Relaxed surfaces of TaAuBe (Pnma)

Miller indices refer to the conventional cell with roughly a = 6.3 Å, b = 3.8 Å, c = 7.3 Å. A slab's termination, or an adsorbate's site, needn't be the most stable one. Unless it was free, the lattice is the bulk crystal's, which may come from another functional.

A (210) slab (16 Au, 16 Be and 16 Ta atoms), relaxed in r2SCAN:
48
Lattice="7.3317 0 0 0 9.6238 0 0 0 23.3674" pbc="T T F"
Be 6.434 2.548 7.424
Be 4.563 7.36 7.424
Ta 6.111 0.088 7.824
Ta 4.886 4.9 7.824
Au 4.167 2.164 7.9
Au 6.83 6.975 7.9
Au 0.427 4.346 8.182
Au 3.239 9.158 8.182
Ta 1.13 1.582 8.581
Be 2.647 3.819 8.604
Ta 2.536 6.394 8.581
Be 1.018 8.631 8.604
Be 4.615 0.446 9.885
Be 6.383 5.258 9.885
Ta 6.114 2.679 9.997
Ta 4.884 7.49 9.997
Au 4.121 4.749 10.399
Au 6.876 9.561 10.399
Au 3.197 2.142 10.613
Au 0.469 6.954 10.613
Ta 1.234 4.251 10.936
Ta 2.432 9.063 10.936
Be 0.948 1.711 11.135
Be 2.718 6.523 11.135
Be 4.614 3.101 12.232
Be 6.383 7.913 12.232
Ta 4.899 0.561 12.432
Ta 6.098 5.373 12.432
Au 6.862 2.67 12.755
Au 4.135 7.481 12.755
Au 0.456 0.063 12.969
Au 3.21 4.875 12.969
Ta 2.448 2.133 13.37
Ta 1.218 6.945 13.37
Be 0.949 4.366 13.483
Be 2.717 9.177 13.483
Be 6.313 0.993 14.764
Ta 4.795 3.23 14.787
Be 4.684 5.805 14.764
Ta 6.202 8.041 14.787
Au 4.093 0.466 15.185
Au 6.905 5.278 15.185
Au 0.501 2.648 15.468
Ta 2.445 4.724 15.544
Au 3.164 7.46 15.468
Ta 1.22 9.536 15.544
Be 2.769 2.264 15.943
Be 0.897 7.076 15.943

A (210) slab with H added as an adsorbate (16 Au, 16 Be, 1 H and 16 Ta atoms), relaxed in r2SCAN with the first 24 atoms held:
49
Lattice="7.3317 0 0 0 9.6238 0 0 0 23.3674" pbc="T T F"
Be 6.434 2.548 6.174
Be 4.563 7.36 6.174
Ta 6.111 0.088 6.574
Au 4.167 2.164 6.65
Ta 4.886 4.9 6.574
Au 6.83 6.975 6.65
Au 0.427 4.346 6.932
Au 3.239 9.158 6.932
Ta 1.13 1.582 7.331
Ta 2.536 6.394 7.331
Be 2.647 3.819 7.354
Be 1.018 8.631 7.354
Be 4.615 0.446 8.635
Be 6.383 5.258 8.635
Ta 6.114 2.679 8.747
Ta 4.884 7.49 8.747
Au 4.121 4.749 9.149
Au 6.876 9.561 9.149
Au 3.197 2.142 9.363
Au 0.469 6.954 9.363
Ta 1.234 4.251 9.686
Ta 2.432 9.063 9.686
Be 0.948 1.711 9.885
Be 2.718 6.523 9.885
Be 4.619 3.101 10.976
Be 6.389 7.917 10.976
Ta 4.898 0.563 11.186
Ta 6.095 5.365 11.183
Au 6.864 2.664 11.499
Au 4.138 7.486 11.525
Au 0.451 0.061 11.729
Au 3.216 4.872 11.715
Ta 2.448 2.138 12.109
Ta 1.216 6.935 12.126
Be 0.949 4.362 12.231
Be 2.705 9.185 12.23
Be 6.312 0.975 13.547
Ta 4.816 3.235 13.528
Be 4.675 5.794 13.528
Ta 6.194 8.027 13.506
Au 4.087 0.46 13.929
Au 6.905 5.27 13.947
Au 0.498 2.646 14.207
Au 3.164 7.463 14.225
Ta 2.447 4.704 14.29
Ta 1.245 9.566 14.304
Be 2.772 2.252 14.671
Be 0.931 7.037 14.683
H 0.043 8.267 15.137

A (210) slab with H added as an adsorbate (16 Au, 16 Be, 1 H and 16 Ta atoms), relaxed in r2SCAN with the first 24 atoms held:
49
Lattice="7.3317 0 0 0 9.6238 0 0 0 23.3674" pbc="T T F"
Be 6.434 2.548 6.174
Be 4.563 7.36 6.174
Ta 6.111 0.088 6.574
Au 4.167 2.164 6.65
Ta 4.886 4.9 6.574
Au 6.83 6.975 6.65
Au 0.427 4.346 6.932
Au 3.239 9.158 6.932
Ta 1.13 1.582 7.331
Ta 2.536 6.394 7.331
Be 2.647 3.819 7.354
Be 1.018 8.631 7.354
Be 4.615 0.446 8.635
Be 6.383 5.258 8.635
Ta 6.114 2.679 8.747
Ta 4.884 7.49 8.747
Au 4.121 4.749 9.149
Au 6.876 9.561 9.149
Au 3.197 2.142 9.363
Au 0.469 6.954 9.363
Ta 1.234 4.251 9.686
Ta 2.432 9.063 9.686
Be 0.948 1.711 9.885
Be 2.718 6.523 9.885
Be 4.602 3.098 10.986
Be 6.389 7.922 10.974
Ta 4.899 0.564 11.17
Ta 6.093 5.376 11.179
Au 6.85 2.658 11.484
Au 4.14 7.485 11.5
Au 3.216 4.878 11.719
Au 0.454 0.058 11.753
Ta 1.211 6.93 12.096
Ta 2.437 2.137 12.165
Be 0.935 4.358 12.226
Be 2.698 9.17 12.231
Be 6.369 0.949 13.545
Be 4.668 5.757 13.54
Ta 6.2 7.995 13.518
Ta 4.776 3.178 13.552
Au 4.162 0.406 13.872
Au 6.891 5.291 13.936
Au 0.434 2.696 14.182
Au 3.161 7.435 14.176
Ta 2.45 4.64 14.275
Ta 1.298 9.598 14.354
Be 0.931 7.062 14.648
Be 2.672 2.102 14.821
H 2.162 0.98 15.706

A (112) slab with H added as an adsorbate (16 Au, 16 Be, 1 H and 16 Ta atoms), relaxed in r2SCAN with the first 24 atoms held:
49
Lattice="7.3417 0 0 3.5157 9.6445 0 0 0 23.3503" pbc="T T F"
Be 6.26 7.047 6.226
Au 7.596 9.114 6.324
Be 1.797 4.648 6.382
Au 1.162 2.466 6.739
Ta 3.854 6.55 6.748
Au 3.851 3.688 6.836
Ta 5.856 1.657 6.858
Ta 6.461 4.534 7.114
Be 3.312 1.453 7.221
Ta 4.916 9.151 7.196
Au 8.438 6.614 7.273
Be 9.789 8.637 7.302
Au 5.964 7.017 8.639
Be 7.327 2.715 8.729
Be 4.541 5.092 8.669
Ta 2.056 4.447 9.034
Ta 7.748 9.209 9.121
Au 6.946 0.429 9.154
Au 2.146 1.591 9.299
Ta 4.813 2.468 9.299
Ta 3.199 7.204 9.414
Be 8.072 6.624 9.731
Be 5.276 8.941 9.806
Au 6.72 4.661 9.905
Be 5.576 0.712 11.042
Au 4.139 4.982 10.953
Be 2.786 3.019 11.11
Ta 7.659 2.446 11.442
Ta 6.041 7.174 11.545
Au 8.712 8.062 11.547
Ta 3.109 0.429 11.736
Au 3.911 9.225 11.695
Ta 8.807 5.198 11.818
Be 3.52 6.942 12.098
Au 4.888 2.621 12.224
Be 6.31 4.553 12.182
Be 1.047 0.991 13.564
Au 2.402 3.01 13.574
Be 7.529 8.175 13.63
Ta 5.929 0.451 13.654
Ta 4.383 5.107 13.745
Au 7.002 5.952 14.003
Ta 4.98 7.965 13.985
Ta 7.01 3.098 14.088
Au 9.682 7.172 14.09
Au 3.233 0.502 14.543
Be 9.064 4.993 14.468
Be 4.577 2.519 14.6
H 5.31 3.805 15.018

A (112) slab with H added as an adsorbate (16 Au, 16 Be, 1 H and 16 Ta atoms), relaxed in r2SCAN with the first 24 atoms held:
49
Lattice="7.3417 0 0 3.5157 9.6445 0 0 0 23.3503" pbc="T T F"
Be 6.26 7.047 6.226
Au 7.596 9.114 6.324
Be 1.797 4.648 6.382
Au 1.162 2.466 6.739
Ta 3.854 6.55 6.748
Au 3.851 3.688 6.836
Ta 5.856 1.657 6.858
Ta 6.461 4.534 7.114
Be 3.312 1.453 7.221
Ta 4.916 9.151 7.196
Au 8.438 6.614 7.273
Be 9.789 8.637 7.302
Au 5.964 7.017 8.639
Be 7.327 2.715 8.729
Be 4.541 5.092 8.669
Ta 2.056 4.447 9.034
Ta 7.748 9.209 9.121
Au 6.946 0.429 9.154
Au 2.146 1.591 9.299
Ta 4.813 2.468 9.299
Ta 3.199 7.204 9.414
Be 8.072 6.624 9.731
Be 5.276 8.941 9.806
Au 6.72 4.661 9.905
Au 4.142 4.977 10.948
Be 5.578 0.699 11.051
Be 2.786 3.018 11.115
Ta 7.662 2.444 11.44
Ta 6.038 7.172 11.544
Au 8.709 8.052 11.545
Ta 3.105 0.432 11.733
Au 3.908 9.216 11.702
Ta 8.805 5.199 11.81
Be 3.526 6.928 12.109
Au 4.89 2.613 12.237
Be 6.321 4.549 12.177
Be 1.058 0.994 13.559
Au 2.406 3.035 13.584
Be 7.536 8.193 13.622
Ta 5.941 0.475 13.654
Ta 4.392 5.113 13.736
Au 6.992 5.954 14.005
Ta 4.987 7.968 13.99
Ta 7.009 3.115 14.093
Au 9.685 7.181 14.099
Au 3.227 0.525 14.501
Be 9.051 5.012 14.466
Be 4.561 2.623 14.634
H 5.921 1.852 15.077

A (112) slab (16 Au, 16 Be and 16 Ta atoms), relaxed in r2SCAN with the first 24 atoms held:
48
Lattice="7.3417 0 0 3.5157 9.6445 0 0 0 23.3503" pbc="T T F"
Be 6.26 7.047 6.226
Au 7.596 9.114 6.324
Be 1.797 4.648 6.382
Au 1.162 2.466 6.739
Ta 3.854 6.55 6.748
Au 3.851 3.688 6.836
Ta 5.856 1.657 6.858
Ta 6.461 4.534 7.114
Be 3.312 1.453 7.221
Ta 4.916 9.151 7.196
Au 8.438 6.614 7.273
Be 9.789 8.637 7.302
Au 5.964 7.017 8.639
Be 7.327 2.715 8.729
Be 4.541 5.092 8.669
Ta 2.056 4.447 9.034
Ta 7.748 9.209 9.121
Au 6.946 0.429 9.154
Au 2.146 1.591 9.299
Ta 4.813 2.468 9.299
Ta 3.199 7.204 9.414
Be 8.072 6.624 9.731
Be 5.276 8.941 9.806
Au 6.72 4.661 9.905
Au 4.136 4.981 10.945
Be 5.581 0.702 11.045
Be 2.784 3.016 11.12
Ta 7.657 2.439 11.438
Ta 6.045 7.174 11.55
Au 8.713 8.05 11.552
Ta 3.109 0.428 11.728
Au 3.909 9.212 11.695
Ta 8.799 5.194 11.821
Be 3.531 6.922 12.124
Au 4.89 2.624 12.211
Be 6.313 4.552 12.181
Be 1.065 0.998 13.55
Au 2.413 3.025 13.583
Be 7.537 8.188 13.625
Ta 5.939 0.488 13.655
Ta 4.391 5.103 13.739
Au 6.999 5.951 14.019
Ta 4.992 7.976 13.995
Ta 6.996 3.089 14.1
Au 9.687 7.174 14.112
Au 3.256 0.523 14.527
Be 9.057 4.994 14.473
Be 4.589 2.582 14.621
